Relaxed structures: P-3m1 Sb2Te(0001) on P-4m2 Ga2AsP(100) [zincblende (110)]

5 cells of Sb2Te(0001) on 4 of Ga2AsP(100), with [1-100] along [010]; the film is strained by +4.7% and +3.1% in the plane and −6.2% along its normal. The learned potential PET-MAD placed the film on the substrate, for up to three pairs of terminations. DFT then relaxed up to 6 Å on each side of the interface, with the rest of the substrate held and the rest of the film rigid, and the same atoms of each slab alone.

The interface (24 As, 48 Ga, 24 P, 30 Sb and 15 Te atoms), relaxed in r2SCAN+rVV10:
141
Lattice="-7.8245 0 0 -3.9122 -11.1223 0 0 0 51.84" pbc="T T F"
As -7.824 -10.952 6.626
As -3.912 -10.952 6.626
As -7.824 -5.391 6.626
As -3.912 -5.391 6.626
Ga -9.781 -6.575 7.362
Ga -5.869 -6.575 7.362
Ga -5.869 -1.014 7.362
Ga -1.956 -1.014 7.362
Ga -7.818 -9.688 8.748
Ga -3.906 -9.688 8.748
Ga -7.818 -4.126 8.748
Ga -3.906 -4.126 8.748
P -9.775 -8.339 8.895
P -5.863 -8.339 8.895
P -5.863 -2.777 8.895
P -1.951 -2.777 8.895
As -7.821 -11.084 10.788
As -3.908 -11.084 10.788
Ga -9.776 -6.972 10.846
Ga -5.864 -6.972 10.846
As -7.821 -5.523 10.788
As -3.908 -5.523 10.788
Ga -5.864 -1.411 10.846
Ga -1.952 -1.411 10.846
Ga -7.824 -9.683 12.773
Ga -3.912 -9.683 12.773
P -9.781 -8.342 12.773
P -5.868 -8.342 12.773
Ga -7.824 -4.122 12.773
Ga -3.912 -4.122 12.773
P -5.868 -2.781 12.773
P -1.956 -2.781 12.773
Ga -9.781 -7 14.729
Ga -5.868 -7 14.729
As -7.824 -5.561 14.729
As -3.912 -5.561 14.729
Ga -5.868 -1.439 14.729
Ga -1.956 -1.439 14.729
As -3.912 0 14.729
As 0 0 14.729
Ga -7.824 -9.683 16.685
Ga -3.912 -9.683 16.685
P -9.781 -8.342 16.685
P -5.868 -8.342 16.685
Ga -7.824 -4.122 16.685
Ga -3.912 -4.122 16.685
P -5.868 -2.781 16.685
P -1.956 -2.781 16.685
Ga -9.781 -7 18.641
Ga -5.868 -7 18.641
As -7.824 -5.561 18.641
As -3.912 -5.561 18.641
Ga -5.868 -1.439 18.641
Ga -1.956 -1.439 18.641
As -3.912 0 18.641
As 0 0 18.641
Ga -7.824 -9.683 20.598
Ga -3.912 -9.683 20.598
P -9.781 -8.342 20.598
P -5.868 -8.342 20.598
Ga -7.824 -4.122 20.598
Ga -3.912 -4.122 20.598
P -5.868 -2.781 20.598
P -1.956 -2.781 20.598
Ga -9.781 -7 22.554
Ga -5.868 -7 22.554
As -7.824 -5.561 22.554
As -3.912 -5.561 22.554
Ga -5.868 -1.439 22.554
Ga -1.956 -1.439 22.554
As -3.912 0 22.554
As 0 0 22.554
Ga -7.823 -9.69 24.514
Ga -3.914 -9.704 24.54
P -9.785 -8.361 24.484
P -5.864 -8.351 24.505
Ga -7.823 -4.089 24.471
Ga -3.911 -4.132 24.538
P -5.865 -2.77 24.506
P -1.957 -2.765 24.515
Ga -9.767 -7.036 26.432
As -7.826 -5.6 26.382
Ga -5.872 -7.025 26.471
As -3.902 -5.594 26.506
Ga -5.894 -1.442 26.476
Ga -1.935 -1.433 26.493
As -3.918 -0.037 26.471
As -3.909 -11.085 26.568
Ga -7.844 -3.862 27.987
Ga -7.829 -9.559 28.264
Ga -3.879 -9.336 28.309
Ga -3.88 -3.97 28.316
P -5.93 -8.204 28.501
P -9.696 -8.139 28.482
P -5.879 -2.711 28.468
P -1.933 -2.647 28.513
Sb -7.606 -6.734 30.697
Sb -3.74 -0.012 30.826
Sb -7.662 -2.192 30.881
Sb -3.732 -4.587 31.01
Sb -3.726 -9.11 31.112
Sb -8.86 -8.917 32.332
Sb -5.12 -6.789 32.34
Sb -8.928 -4.505 32.297
Sb -5.053 -2.267 32.322
Sb -1.272 -0.08 32.445
Sb -2.439 -2.314 34.546
Sb -6.335 -8.99 34.556
Sb -2.414 -6.719 34.551
Sb -6.324 -4.504 34.556
Sb -6.32 -0.064 34.57
Sb -3.733 -8.959 36.021
Sb -7.645 -6.734 36.021
Sb -3.733 -4.51 36.021
Sb -7.645 -2.285 36.021
Sb -3.733 -0.061 36.021
Te -8.942 -8.956 38.345
Te -5.03 -6.731 38.345
Te -8.942 -4.507 38.345
Te -5.03 -2.282 38.345
Te -1.118 -0.058 38.345
Sb -6.335 -8.954 39.948
Sb -2.422 -6.729 39.948
Sb -6.335 -4.505 39.948
Sb -2.422 -2.28 39.948
Sb -6.335 -0.056 39.948
Te -3.757 -8.955 41.787
Te -7.669 -6.73 41.787
Te -3.757 -4.506 41.787
Te -7.669 -2.281 41.787
Te -3.757 -0.057 41.787
Sb -8.992 -8.954 43.672
Sb -5.08 -6.73 43.672
Sb -8.992 -4.505 43.672
Sb -5.08 -2.281 43.672
Sb -1.168 -0.056 43.672
Te -6.395 -8.954 45.264
Te -2.483 -6.73 45.264
Te -6.395 -4.505 45.264
Te -2.483 -2.281 45.264
Te -6.395 -0.056 45.264

The strained slab of P-3m1 Sb2Te(0001) alone (30 Sb and 15 Te atoms), relaxed in r2SCAN+rVV10:
45
Lattice="-7.8245 0 0 -3.9122 -11.1223 0 0 0 28" pbc="T T F"
Sb -3.744 -8.943 6.774
Sb -7.658 -6.719 6.774
Sb -3.745 -4.495 6.771
Sb -7.657 -2.27 6.776
Sb -3.745 -0.046 6.774
Sb -8.96 -8.945 8.243
Sb -5.048 -6.719 8.243
Sb -8.961 -4.495 8.243
Sb -5.047 -2.273 8.243
Sb -1.136 -0.046 8.243
Sb -6.359 -8.955 10.481
Sb -2.447 -6.731 10.481
Sb -6.359 -4.506 10.481
Sb -2.446 -2.282 10.481
Sb -6.358 -0.058 10.481
Sb -3.753 -8.954 11.937
Sb -7.665 -6.729 11.937
Sb -3.753 -4.505 11.937
Sb -7.665 -2.28 11.937
Sb -3.753 -0.056 11.937
Te -8.962 -8.951 14.261
Te -5.05 -6.726 14.261
Te -8.962 -4.502 14.261
Te -5.05 -2.277 14.261
Te -1.138 -0.053 14.261
Sb -6.355 -8.949 15.863
Sb -2.443 -6.724 15.863
Sb -6.355 -4.5 15.863
Sb -2.443 -2.276 15.863
Sb -6.355 -0.051 15.863
Te -3.777 -8.95 17.702
Te -7.689 -6.725 17.702
Te -3.777 -4.501 17.702
Te -7.689 -2.276 17.702
Te -3.777 -0.052 17.702
Sb -9.012 -8.949 19.587
Sb -5.1 -6.725 19.587
Sb -9.012 -4.5 19.587
Sb -5.1 -2.276 19.587
Sb -1.188 -0.052 19.587
Te -6.415 -8.949 21.18
Te -2.503 -6.725 21.18
Te -6.415 -4.5 21.18
Te -2.503 -2.276 21.18
Te -6.415 -0.052 21.18

The interface (24 As, 48 Ga, 24 P, 30 Sb and 15 Te atoms), relaxed in r2SCAN+rVV10:
141
Lattice="-7.8245 0 0 -3.9122 -11.1223 0 0 0 51.84" pbc="T T F"
P -9.78 -8.175 6.64
P -5.868 -8.175 6.64
P -5.868 -2.614 6.64
P -1.956 -2.614 6.64
Ga -7.826 -9.314 7.181
Ga -3.914 -9.314 7.181
Ga -7.826 -3.753 7.181
Ga -3.914 -3.753 7.181
Ga -9.775 -7.006 8.708
Ga -5.863 -7.006 8.708
Ga -5.863 -1.445 8.708
Ga -1.951 -1.445 8.708
As -7.82 -5.57 8.752
As -3.907 -5.57 8.752
As -7.82 -0.009 8.752
As -3.908 -0.009 8.752
Ga -7.823 -9.679 10.722
Ga -3.91 -9.679 10.722
P -9.779 -8.326 10.709
P -5.867 -8.326 10.709
Ga -7.823 -4.118 10.722
Ga -3.91 -4.118 10.722
P -5.867 -2.765 10.709
P -1.955 -2.765 10.709
Ga -9.781 -7 12.67
Ga -5.868 -7 12.67
As -7.824 -5.561 12.67
As -3.912 -5.561 12.67
Ga -5.868 -1.439 12.67
Ga -1.956 -1.439 12.67
As -3.912 0 12.67
As 0 0 12.67
Ga -7.824 -9.683 14.626
Ga -3.912 -9.683 14.626
P -9.781 -8.342 14.626
P -5.868 -8.342 14.626
Ga -7.824 -4.122 14.626
Ga -3.912 -4.122 14.626
P -5.868 -2.781 14.626
P -1.956 -2.781 14.626
Ga -9.781 -7 16.582
Ga -5.868 -7 16.582
As -7.824 -5.561 16.582
As -3.912 -5.561 16.582
Ga -5.868 -1.439 16.582
Ga -1.956 -1.439 16.582
As -3.912 0 16.582
As 0 0 16.582
Ga -7.824 -9.683 18.538
Ga -3.912 -9.683 18.538
P -9.781 -8.342 18.538
P -5.868 -8.342 18.538
Ga -7.824 -4.122 18.538
Ga -3.912 -4.122 18.538
P -5.868 -2.781 18.538
P -1.956 -2.781 18.538
Ga -9.781 -7 20.494
Ga -5.868 -7 20.494
As -7.824 -5.561 20.494
As -3.912 -5.561 20.494
Ga -5.868 -1.439 20.494
Ga -1.956 -1.439 20.494
As -3.912 0 20.494
As 0 0 20.494
Ga -7.824 -9.683 22.45
Ga -3.912 -9.683 22.45
P -9.781 -8.342 22.45
P -5.868 -8.342 22.45
Ga -7.824 -4.122 22.45
Ga -3.912 -4.122 22.45
P -5.868 -2.781 22.45
P -1.956 -2.781 22.45
As -7.816 -11.108 24.414
As -3.917 -11.097 24.437
Ga -9.782 -7.005 24.412
Ga -5.867 -6.989 24.387
As -7.828 -5.56 24.413
As -3.908 -5.553 24.423
Ga -5.869 -1.402 24.35
Ga -1.952 -1.441 24.416
P -5.873 -8.361 26.334
P -5.869 -2.798 26.264
Ga -7.831 -9.694 26.405
Ga -3.906 -9.682 26.447
P -9.773 -8.333 26.393
Ga -7.812 -4.143 26.396
Ga -3.92 -4.142 26.417
P -1.951 -2.809 26.369
Ga -5.873 -1.078 27.798
Ga -5.873 -6.788 28.048
Ga -9.746 -6.675 28.091
Ga -1.931 -1.279 28.159
As -7.813 -11.002 28.471
As -3.906 -10.981 28.529
As -3.942 -5.416 28.5
As -7.77 -5.349 28.503
Sb -5.715 -8.623 30.772
Sb -5.721 -4.204 30.825
Sb -1.829 -2.077 30.904
Sb -9.666 -10.862 30.97
Sb -9.624 -6.626 31.016
Sb -6.993 -10.879 32.298
Sb -6.97 -6.458 32.334
Sb -3.148 -4.296 32.325
Sb -7.089 -2.016 32.337
Sb -3.255 -8.693 32.414
Sb -4.439 -10.945 34.537
Sb -4.411 -6.493 34.549
Sb -8.328 -4.237 34.539
Sb -4.399 -2.021 34.547
Sb -8.313 -8.7 34.56
Sb -9.637 -10.921 36.012
Sb -5.724 -8.696 36.012
Sb -9.637 -6.472 36.012
Sb -5.724 -4.247 36.012
Sb -1.812 -2.023 36.012
Te -7.021 -10.918 38.336
Te -3.109 -8.693 38.336
Te -7.021 -6.469 38.336
Te -3.109 -4.244 38.336
Te -7.021 -2.02 38.336
Sb -4.414 -10.916 39.938
Sb -8.326 -8.691 39.938
Sb -4.414 -6.467 39.938
Sb -8.326 -4.242 39.938
Sb -4.414 -2.018 39.938
Te -9.661 -10.917 41.778
Te -5.748 -8.692 41.778
Te -9.661 -6.468 41.778
Te -5.748 -4.243 41.778
Te -1.836 -2.019 41.778
Sb -7.071 -10.916 43.663
Sb -3.159 -8.692 43.663
Sb -7.071 -6.467 43.663
Sb -3.159 -4.243 43.663
Sb -7.071 -2.018 43.663
Te -4.474 -10.916 45.255
Te -8.387 -8.692 45.255
Te -4.474 -6.467 45.255
Te -8.387 -4.243 45.255
Te -4.474 -2.018 45.255

The interface (24 As, 48 Ga, 24 P, 30 Sb and 15 Te atoms), relaxed in r2SCAN+rVV10:
141
Lattice="-7.8245 0 0 -3.9122 -11.1223 0 0 0 51.84" pbc="T T F"
As -7.824 -10.952 6.545
As -3.912 -10.952 6.545
As -7.824 -5.391 6.545
As -3.912 -5.391 6.545
Ga -9.781 -6.575 7.281
Ga -5.869 -6.575 7.281
Ga -5.869 -1.014 7.281
Ga -1.956 -1.014 7.281
Ga -7.818 -9.688 8.667
Ga -3.906 -9.688 8.667
Ga -7.818 -4.126 8.667
Ga -3.906 -4.126 8.667
P -9.775 -8.339 8.815
P -5.863 -8.339 8.815
P -5.863 -2.777 8.815
P -1.951 -2.777 8.815
As -7.821 -11.084 10.707
As -3.908 -11.084 10.707
As -7.821 -5.523 10.707
As -3.908 -5.523 10.707
Ga -9.776 -6.972 10.765
Ga -5.864 -6.972 10.765
Ga -5.864 -1.411 10.765
Ga -1.952 -1.411 10.765
Ga -7.824 -9.683 12.692
Ga -3.912 -9.683 12.692
P -9.781 -8.342 12.692
P -5.868 -8.342 12.692
Ga -7.824 -4.122 12.692
Ga -3.912 -4.122 12.692
P -5.868 -2.781 12.692
P -1.956 -2.781 12.692
Ga -9.781 -7 14.648
Ga -5.868 -7 14.648
As -7.824 -5.561 14.648
As -3.912 -5.561 14.648
Ga -5.868 -1.439 14.648
Ga -1.956 -1.439 14.648
As -3.912 0 14.648
As 0 0 14.648
Ga -7.824 -9.683 16.605
Ga -3.912 -9.683 16.605
P -9.781 -8.342 16.605
P -5.868 -8.342 16.605
Ga -7.824 -4.122 16.605
Ga -3.912 -4.122 16.605
P -5.868 -2.781 16.605
P -1.956 -2.781 16.605
Ga -9.781 -7 18.561
Ga -5.868 -7 18.561
As -7.824 -5.561 18.561
As -3.912 -5.561 18.561
Ga -5.868 -1.439 18.561
Ga -1.956 -1.439 18.561
As -3.912 0 18.561
As 0 0 18.561
Ga -7.824 -9.683 20.517
Ga -3.912 -9.683 20.517
P -9.781 -8.342 20.517
P -5.868 -8.342 20.517
Ga -7.824 -4.122 20.517
Ga -3.912 -4.122 20.517
P -5.868 -2.781 20.517
P -1.956 -2.781 20.517
Ga -9.781 -7 22.473
Ga -5.868 -7 22.473
As -7.824 -5.561 22.473
As -3.912 -5.561 22.473
Ga -5.868 -1.439 22.473
Ga -1.956 -1.439 22.473
As -3.912 0 22.473
As 0 0 22.473
Ga -7.822 -9.659 24.405
Ga -3.909 -9.689 24.444
P -9.782 -8.329 24.428
P -5.861 -8.33 24.425
Ga -7.822 -4.132 24.443
Ga -3.909 -4.131 24.44
P -5.865 -2.789 24.413
P -1.953 -2.786 24.42
As -3.906 -0.02 26.345
Ga -9.777 -7.004 26.409
Ga -5.862 -7.011 26.406
As -7.818 -5.563 26.438
As -3.91 -5.57 26.423
Ga -5.845 -1.468 26.378
Ga -1.961 -1.462 26.389
As -7.813 -0.041 26.402
Ga -7.816 -9.38 27.952
Ga -3.894 -9.467 28.121
Ga -7.811 -3.766 28.072
Ga -3.9 -3.911 28.188
P -9.772 -8.209 28.434
P -5.853 -8.225 28.425
P -5.828 -2.594 28.431
P -1.976 -2.604 28.438
Te -3.817 -5.44 30.812
Te -3.818 -0.95 30.887
Te -3.832 -10.148 30.955
Te -7.802 -7.668 31.051
Te -7.751 -3.497 31.095
Sb -5.124 -3.362 32.526
Sb -9.104 -10.037 32.573
Sb -5.278 -7.765 32.581
Sb -9.143 -5.559 32.644
Sb -1.355 -1.083 32.569
Te -6.428 -9.95 34.394
Te -6.413 -5.548 34.401
Te -2.59 -3.272 34.523
Te -6.455 -1.09 34.487
Te -10.426 -7.785 34.567
Sb -3.886 -9.982 36.366
Sb -7.798 -7.757 36.366
Sb -3.886 -5.533 36.366
Sb -7.798 -3.308 36.366
Sb -3.886 -1.084 36.366
Te -9.104 -9.979 37.969
Te -5.192 -7.755 37.969
Te -9.104 -5.53 37.969
Te -5.192 -3.306 37.969
Te -1.28 -1.081 37.969
Sb -6.488 -9.981 40.296
Sb -10.4 -7.757 40.296
Sb -6.488 -5.532 40.296
Sb -2.575 -3.308 40.296
Sb -6.488 -1.083 40.296
Sb -3.887 -9.978 41.724
Sb -7.799 -7.753 41.724
Sb -3.887 -5.529 41.724
Sb -7.799 -3.304 41.724
Sb -3.887 -1.08 41.724
Sb -9.11 -9.98 43.975
Sb -5.198 -7.755 43.975
Sb -9.11 -5.531 43.975
Sb -5.198 -3.306 43.975
Sb -1.286 -1.082 43.975
Sb -6.513 -9.982 45.409
Sb -10.425 -7.757 45.409
Sb -6.513 -5.533 45.409
Sb -2.601 -3.308 45.409
Sb -6.513 -1.084 45.409

The strained slab of P-3m1 Sb2Te(0001) alone (30 Sb and 15 Te atoms), relaxed in r2SCAN+rVV10:
45
Lattice="-7.8245 0 0 -3.9122 -11.1223 0 0 0 28" pbc="T T F"
Te -3.838 -9.981 6.763
Te -7.75 -7.757 6.759
Te -3.837 -5.533 6.762
Te -7.75 -3.308 6.762
Te -3.838 -1.084 6.762
Sb -9.064 -9.973 8.364
Sb -5.154 -7.749 8.363
Sb -9.063 -5.525 8.363
Sb -5.152 -3.3 8.364
Sb -1.241 -1.075 8.363
Te -6.47 -9.98 10.254
Te -10.382 -7.756 10.253
Te -6.469 -5.531 10.254
Te -2.557 -3.307 10.253
Te -6.469 -1.082 10.253
Sb -3.884 -9.979 12.137
Sb -7.796 -7.754 12.137
Sb -3.884 -5.53 12.137
Sb -7.796 -3.305 12.137
Sb -3.884 -1.081 12.137
Te -9.102 -9.976 13.739
Te -5.19 -7.752 13.739
Te -9.102 -5.527 13.739
Te -5.19 -3.303 13.739
Te -1.278 -1.078 13.739
Sb -6.486 -9.978 16.067
Sb -10.398 -7.754 16.067
Sb -6.486 -5.529 16.067
Sb -2.574 -3.305 16.067
Sb -6.486 -1.08 16.067
Sb -3.885 -9.975 17.495
Sb -7.797 -7.75 17.495
Sb -3.885 -5.526 17.495
Sb -7.797 -3.301 17.495
Sb -3.885 -1.077 17.495
Sb -9.108 -9.977 19.745
Sb -5.196 -7.752 19.745
Sb -9.108 -5.528 19.745
Sb -5.196 -3.303 19.745
Sb -1.284 -1.079 19.745
Sb -6.511 -9.978 21.18
Sb -10.423 -7.754 21.18
Sb -6.511 -5.529 21.18
Sb -2.599 -3.305 21.18
Sb -6.511 -1.081 21.18
